Relaxed point defects in NbTeI3 (P2/c)

Each is one defect in a periodic cell, named by the atoms that it adds and removes. Nearby atoms may have rearranged, and its site needn't be the most stable one. Unless it was free, the lattice is the bulk crystal's, which may come from another functional.

One interstitial H atom (HI36Nb12Te12, charge +1), loosely relaxed in r2SCAN+rVV10:
61
Lattice="-7.1463 7.4656 0.4635 -1.132 0 13.4639 14.2927 7.4656 -0.9271" pbc="T T T"
I 8.179 6.062 0.076
I 8.158 13.562 0.077
I 9.674 9.681 0.289
I 1.043 6.055 0.544
I 2.548 9.686 0.756
I 2.507 2.235 0.855
Nb 7.446 8.554 1.566
I 12.174 6.979 1.78
Nb 0.213 1.125 2.03
Nb 0.344 8.559 1.999
I 5.06 7.023 2.237
Te 5.707 3.117 2.318
Te 5.674 10.592 2.274
Te -1.675 3.087 2.716
I -2.053 7.015 2.704
Te 8.083 10.592 3.52
I 8.657 7.022 3.573
Te 0.713 3.2 3.981
I 1.578 6.993 3.986
Te 1.004 10.58 3.989
Nb 6.286 8.571 4.238
I -5.691 7.05 4.48
Nb -0.956 1.09 4.703
Nb -0.732 8.485 4.671
I 11.141 9.684 5.084
I 4.032 9.691 5.487
I 5.537 6.081 5.74
I 5.527 13.536 5.741
I -3.062 9.736 5.854
I -1.601 6.097 6.192
I 7.595 8.906 6.805
I 9.111 5.285 7.03
I 0.422 1.449 7.26
H -3.184 8.901 7.261
I 0.464 8.895 7.271
I 1.948 5.264 7.505
I -5.182 5.292 7.983
Nb 6.885 6.41 8.301
Nb 6.862 13.874 8.304
I 11.636 7.956 8.516
Nb -0.264 6.401 8.778
Te 5.113 4.378 9.031
I 4.496 7.944 8.982
Te 5.087 11.838 9.019
Te -2.058 4.379 9.487
I -2.666 7.991 9.484
I 8.087 7.961 10.291
Te 7.495 11.85 10.265
Te 0.356 4.363 10.733
Te 0.38 11.85 10.731
I 0.938 7.957 10.754
Nb 5.722 6.405 10.979
Nb 5.702 13.874 10.975
I -6.213 7.96 11.23
Nb -1.412 6.391 11.458
I 3.483 5.268 12.233
I 3.464 12.756 12.23
I 4.985 8.896 12.47
I -3.659 5.299 12.694
I -2.188 1.44 12.922
I -2.15 8.907 12.938

One interstitial H atom (HI36Nb12Te12, charge -1), relaxed in r2SCAN+rVV10:
61
Lattice="-7.1463 7.4656 0.4635 -1.132 0 13.4639 14.2927 7.4656 -0.9271" pbc="T T T"
I 8.196 6.031 0.083
I 8.182 13.521 0.078
I 9.687 9.676 0.328
I 0.982 6.115 0.538
I 2.491 2.228 0.74
I 2.77 9.549 0.782
H 0.362 10.255 1.213
Nb 7.433 8.546 1.569
I 12.22 7.014 1.791
Nb 0.299 1.088 2.032
Nb 0.211 8.711 1.955
Te 5.574 10.527 2.249
I 5.112 6.96 2.264
Te 5.445 3.088 2.418
Te -1.457 3.137 2.747
I -2.096 7.028 2.678
Te 8.007 10.593 3.507
I 8.694 7.031 3.56
Te 0.955 3.12 3.998
I 1.526 7.126 3.974
Te 0.766 10.694 3.994
Nb 6.275 8.539 4.237
I -5.623 7.01 4.479
Nb -0.845 1.097 4.707
Nb -0.882 8.528 4.704
I 11.22 9.689 5.031
I 4.077 9.707 5.506
I 5.557 6.049 5.74
I 5.558 13.526 5.729
I -3.13 9.611 6.063
I -1.554 6.013 6.173
I 7.624 8.868 6.818
I 9.123 5.244 7.049
I 0.47 1.41 7.283
I 0.462 8.875 7.278
I 1.991 5.251 7.511
I -5.185 5.241 7.955
Nb 6.886 6.367 8.301
Nb 6.888 13.842 8.296
I 11.65 7.916 8.518
Nb -0.259 6.377 8.753
Te 5.096 4.338 9.013
I 4.516 7.921 8.986
Te 5.111 11.807 9.005
I -2.648 7.895 9.396
Te -2.033 4.338 9.469
I 8.115 7.909 10.295
Te 7.519 11.812 10.259
Te 0.362 4.361 10.736
Te 0.357 11.796 10.727
I 0.951 7.927 10.752
Nb 5.733 6.367 10.978
Nb 5.728 13.838 10.971
I -6.192 7.927 11.217
Nb -1.441 6.39 11.425
I 3.49 5.265 12.233
I 3.501 12.704 12.216
I 5.022 8.858 12.445
I -3.677 5.242 12.674
I -2.203 8.906 12.806
I -2.174 1.397 12.923

One interstitial H atom (HI36Nb12Te12, atomic moments summing to 0.8 μB), loosely relaxed in r2SCAN+rVV10:
61
Lattice="-7.1463 7.4656 0.4635 -1.132 0 13.4639 14.2927 7.4656 -0.9271" pbc="T T T"
I 8.204 6.028 0.087
I 8.183 13.519 0.078
I 9.695 9.67 0.324
I 0.999 6.101 0.529
I 2.738 9.524 0.723
I 2.504 2.22 0.75
H 0.343 10.33 1.281
Nb 7.457 8.537 1.574
I 12.217 7 1.786
Nb 0.264 8.703 1.869
Nb 0.286 1.083 2.027
I 5.111 6.964 2.265
Te 5.649 10.554 2.266
Te 5.455 3.055 2.394
Te -1.495 3.12 2.733
I -2.066 7.025 2.694
Te 8.053 10.579 3.529
I 8.687 7.01 3.573
Te 0.909 3.13 3.982
I 1.485 7.134 3.965
Te 0.777 10.657 3.998
Nb 6.284 8.54 4.246
I -5.626 7.013 4.479
Nb -0.864 1.091 4.704
Nb -0.931 8.561 4.758
I 11.208 9.689 5.038
I 4.066 9.698 5.491
I 5.551 6.052 5.744
I 5.554 13.524 5.727
I -3.123 9.639 6.08
I -1.573 6.029 6.174
I 7.619 8.868 6.819
I 9.114 5.235 7.046
I 0.463 1.416 7.273
I 0.449 8.883 7.279
I 1.982 5.271 7.493
I -5.181 5.246 7.955
Nb 6.889 6.371 8.305
Nb 6.885 13.843 8.293
I 11.651 7.918 8.517
Nb -0.262 6.368 8.753
Te 5.107 4.34 9.02
I 4.515 7.922 8.994
Te 5.111 11.805 9.005
I -2.651 7.89 9.405
Te -2.04 4.329 9.467
I 8.117 7.913 10.295
Te 7.518 11.812 10.255
Te 0.366 4.347 10.72
I 0.95 7.919 10.747
Te 0.367 11.801 10.735
Nb 5.739 6.37 10.984
Nb 5.728 13.838 10.969
I -6.193 7.928 11.213
Nb -1.436 6.373 11.418
I 3.49 5.267 12.236
I 3.5 12.706 12.218
I 5.03 8.863 12.458
I -3.667 5.256 12.68
I -2.193 8.913 12.815
I -2.17 1.401 12.921
